Relaxed surfaces of La2Au2Ti3O10 (Cmce)

Miller indices refer to the conventional cell with roughly a = 29.9 Å, b = 5.5 Å, c = 5.5 Å. A slab's termination, or an adsorbate's site, needn't be the most stable one. Unless it was free, the lattice is the bulk crystal's, which may come from another functional.

A (100) slab (4 Au, 4 La, 20 O and 6 Ti atoms), relaxed in r2SCAN:
34
Lattice="5.4776 0 0 0 5.4796 0 0 0 30.6204" pbc="T T F"
Au 4.11 1.394 8.916
Au 4.107 4.134 8.916
O 0.144 0.022 9.201
O 2.595 2.761 9.201
Ti 0.03 0.036 11.077
Ti 2.709 2.776 11.077
O 1.352 1.393 11.442
O 1.387 4.132 11.442
O 4.099 1.354 11.655
O 4.117 4.094 11.655
La 2.728 0.024 13.168
La 0.01 2.764 13.168
O 2.631 2.729 13.402
O 0.107 5.468 13.402
Ti 0.028 0.023 15.31
O 1.7 1.023 15.31
O 4.402 1.639 15.31
Ti 2.711 2.763 15.31
O 1.039 3.763 15.31
O 3.814 4.379 15.31
O 2.631 2.729 17.218
O 0.107 5.468 17.218
La 2.728 0.024 17.452
La 0.01 2.764 17.452
O 4.099 1.354 18.966
O 4.117 4.094 18.966
O 1.352 1.393 19.178
O 1.387 4.132 19.178
Ti 0.03 0.036 19.543
Ti 2.709 2.776 19.543
O 0.144 0.022 21.42
O 2.595 2.761 21.42
Au 4.11 1.394 21.704
Au 4.107 4.134 21.704

A (100) slab (4 Au, 4 La, 20 O and 6 Ti atoms), relaxed in r2SCAN with the first 10 atoms held:
34
Lattice="5.4776 0 0 0 5.4796 0 0 0 28.7123" pbc="T T F"
Ti 0 0 11.967
Ti 2.739 2.74 11.967
O 0 0 13.771
O 2.739 2.74 13.771
Au 0 1.37 15.31
Au 2.739 1.37 15.31
Au 0 4.11 15.31
Au 2.739 4.11 15.31
O 2.739 0 16.849
O 0 2.74 16.849
O 1.376 1.374 7.89
O 4.116 1.376 7.922
O 1.377 4.116 7.899
O 4.115 4.114 7.93
Ti 0 0.006 7.968
Ti 2.731 2.744 7.968
O 0.023 0.014 9.761
O 2.722 2.741 9.76
La 2.738 0.002 9.892
La 5.476 2.741 9.893
O 4.109 1.376 11.546
O 4.109 4.116 11.541
O 1.37 1.377 11.563
O 1.371 4.116 11.558
Ti 0.011 2.756 18.658
Ti 2.73 5.474 18.657
O 4.109 1.375 18.862
O 1.37 1.376 19.008
O 4.108 4.115 19.01
O 1.369 4.116 19.132
La 5.378 0.108 20.55
La 2.839 2.643 20.551
O 2.943 0.214 20.934
O 5.273 2.54 20.933

A (001) slab (8 Au, 8 La, 40 O and 12 Ti atoms), relaxed in r2SCAN:
68
Lattice="5.4796 0 0 2.7398 14.9804 0 0 0 26.5538" pbc="T T F"
O 4.073 3.659 8.053
O 6.813 11.322 8.053
O 1.786 0 8.329
O 5.53 5.965 8.907
Au 1.423 7.485 8.906
Au 4.162 7.495 8.906
O 2.79 9.016 8.907
La 2.827 2.111 9.199
La 5.567 12.87 9.199
Ti 0.297 0 9.335
O 5.498 1.887 9.318
Ti 5.24 4.175 9.26
Ti 2.5 10.805 9.26
O 2.758 13.093 9.318
O 3.795 0 10.217
O 1.453 3.774 10.404
O 4.192 11.207 10.404
O 4.157 3.867 10.697
O 6.897 11.113 10.697
O 1.068 0 10.991
Au 4.012 7.49 11.833
Au 6.752 7.49 11.833
Ti 2.874 0 11.907
O 2.77 1.913 11.883
La 5.49 2.173 11.92
Ti 2.612 4.192 11.896
O 2.643 5.98 11.866
O 5.383 9 11.866
Ti 5.352 10.789 11.896
La 2.751 12.807 11.92
O 5.51 13.067 11.883
O 4.474 0 12.943
O 1.28 3.786 13.193
O 4.02 11.195 13.193
O 4.02 3.786 13.361
O 6.759 11.195 13.361
O 1.734 0 13.611
Ti 0.134 0 14.647
La 2.751 2.173 14.634
La 5.49 12.807 14.634
O 5.51 1.913 14.671
Ti 5.352 4.192 14.658
O 5.383 5.98 14.687
Au 4.012 7.49 14.721
Au 6.752 7.49 14.721
O 2.643 9 14.687
Ti 2.612 10.789 14.658
O 2.77 13.067 14.671
O 3.807 0 15.562
O 1.417 3.867 15.856
O 4.157 11.113 15.856
O 4.192 3.774 16.15
O 6.932 11.207 16.15
O 1.055 0 16.337
Ti 3.037 0 17.218
O 2.758 1.887 17.236
O 5.498 13.093 17.236
Ti 2.5 4.175 17.294
Ti 5.24 10.805 17.294
La 5.567 2.111 17.355
La 2.827 12.87 17.355
O 2.79 5.965 17.647
Au 1.423 7.495 17.648
Au 4.162 7.485 17.648
O 5.53 9.016 17.647
O 4.526 0 18.225
O 1.333 3.659 18.501
O 4.073 11.322 18.501

A (111) slab (12 Au, 12 La, 60 O and 18 Ti atoms), relaxed in r2SCAN with the first 34 atoms held:
102
Lattice="7.7479 0 0 -1.9377 15.1051 0 0 0 26.4905" pbc="T T F"
O 1.936 9.203 11.662
O 5.81 9.203 11.662
Ti 1.936 10.993 11.893
Ti 5.81 10.993 11.893
O 0 11.38 11.914
O 5.811 0.056 11.995
O 3.873 11.372 11.972
O 1.936 13.213 12.18
O 5.81 13.213 12.18
Ti 0 0 12.425
Ti 3.874 0 12.425
Au -0.969 7.553 12.425
Au 2.905 7.553 12.425
O 0 1.892 12.67
O 3.874 1.892 12.67
O 1.937 3.733 12.878
O 5.811 3.725 12.936
O -0.001 15.049 12.855
Ti 0 4.112 12.957
Ti 3.874 4.112 12.957
O 0 5.902 13.188
O 3.874 5.902 13.188
O 1.908 11.127 13.864
O 5.84 11.127 13.864
La 0 12.721 14.07
La 3.874 12.721 14.07
Au 0.969 7.304 14.346
Au 4.843 7.304 14.346
O 2.371 14.857 14.346
O 5.377 14.857 14.346
La 1.938 1.887 14.622
La 5.812 1.887 14.622
O 0.03 3.481 14.828
O 3.846 3.481 14.829
O 1.961 9.733 7.742
O 5.836 9.733 7.743
O 3.879 11.822 8.037
O 0.008 11.822 8.08
Ti 1.934 11.414 8.177
Ti 5.791 11.415 8.175
O 1.929 0.673 8.327
Au -1.031 8.086 8.382
Au 2.838 8.084 8.382
O 1.932 13.781 8.539
O 5.807 13.786 8.539
Ti 0.098 0.512 8.734
Ti 3.804 0.505 8.742
O 5.792 0.525 8.981
O -0.048 2.502 9.05
O 5.773 4.432 9.024
O 3.876 2.506 9.054
O 1.889 4.397 9.073
O -0.041 6.48 9.156
O 3.822 6.479 9.161
Ti 0.045 4.569 9.258
Ti 3.948 4.569 9.256
O 1.959 11.532 10.024
O 5.786 11.537 10.019
La -0.002 13.221 10.095
La 3.876 13.282 10.066
Au 0.946 7.817 10.399
Au 4.818 7.817 10.4
O 0.463 0.308 10.531
O 3.407 0.301 10.531
La 1.945 2.423 10.655
La 5.819 2.369 10.66
O -0.032 4.159 11.021
O 3.905 4.161 11.021
O 1.955 8.63 15.564
O 5.859 8.621 15.582
Ti 1.931 10.47 15.692
O 3.865 10.773 15.747
Ti 5.823 10.471 15.764
O 0.016 10.888 15.779
O 5.708 12.708 15.905
O -0.001 14.498 15.905
O 2.04 12.671 15.977
Ti 1.945 14.6 16.32
Ti 5.804 14.597 16.302
O 0.054 1.35 16.416
O 3.812 1.343 16.415
Au 2.933 7.031 16.435
Au -0.859 7.077 16.457
O 5.805 3.211 16.723
O 1.937 3.233 16.755
Ti 0.022 3.677 16.834
Ti 3.844 3.7 16.847
O 3.87 14.569 16.771
O -0.017 5.396 17.082
O 3.807 5.414 17.151
O 5.784 10.874 17.616
O 1.961 10.795 17.718
La 3.9 12.199 17.671
La -0.01 12.39 17.716
O -1.552 14.268 18.155
O 1.522 14.318 18.165
La 1.94 1.394 18.266
La 5.808 1.529 18.288
Au 0.767 9.267 18.479
O -0.008 2.733 18.582
O 3.879 2.741 18.579
Au 6.734 7.616 19.122

A (201) slab (8 Au, 8 La, 40 O and 12 Ti atoms), relaxed in r2SCAN with the first 28 atoms held:
68
Lattice="5.4796 0 0 2.7398 15.9504 0 0 0 25.6533" pbc="T T F"
O 5.48 15.099 10.885
O 5.48 7.47 11.012
Ti 2.74 0.941 11.541
O 1.39 4.95 11.526
Au 4.11 8.916 11.541
Au 6.849 8.916 11.541
O 4.089 12.896 11.516
O 4.13 4.935 11.565
O 6.829 12.882 11.555
O 2.74 10.361 12.069
O 2.74 2.733 12.196
La 5.48 2.963 12.28
O 4.417 0.576 12.538
Ti 2.74 12.056 12.689
Ti 2.74 4.835 12.964
O 1.677 0.365 13.115
La 5.48 13.928 13.373
O 2.74 14.158 13.458
O 2.74 6.53 13.584
Ti 0 0 14.113
O 1.349 4.009 14.099
O 4.089 3.995 14.137
Au 1.37 7.975 14.113
Au 4.11 7.975 14.113
O 6.87 11.941 14.127
O 4.13 11.956 14.088
O 5.48 9.421 14.641
O 5.48 1.792 14.768
O 5.101 0.574 7.975
O 2.699 8.579 7.999
O 1.782 2.308 8.167
La 5.594 15.874 8.366
Au 4.065 9.97 8.689
Au 6.815 9.975 8.687
Ti 5.673 1.927 8.975
O 6.802 13.935 9.025
O 4.219 14.02 8.98
O 1.378 6.129 9.089
O 3.981 6.156 9.184
Ti 2.658 7.323 9.316
O 5.438 11.321 9.258
O 5.36 3.787 9.587
La 2.767 3.852 9.653
Ti 5.466 13.105 9.939
O 3.745 1.6 9.99
Ti 5.462 5.654 10.404
O 1.017 1.247 10.507
La 2.735 14.754 10.745
La 2.735 2.137 14.908
O 6.496 15.644 15.146
Ti 5.462 11.237 15.249
Ti 5.466 3.786 15.714
O 3.745 15.291 15.663
La 2.767 13.039 16
O 5.36 13.104 16.066
Ti 2.658 9.568 16.337
O 5.438 5.57 16.395
O 3.981 10.735 16.469
O 1.322 2.955 16.628
O 6.858 10.762 16.564
O 4.219 2.871 16.673
Ti 5.673 14.964 16.678
Au 1.335 6.916 16.967
Au 4.065 6.921 16.965
La 5.594 1.016 17.287
O 7.262 14.583 17.486
O 2.361 0.367 17.678
O 2.699 8.312 17.654
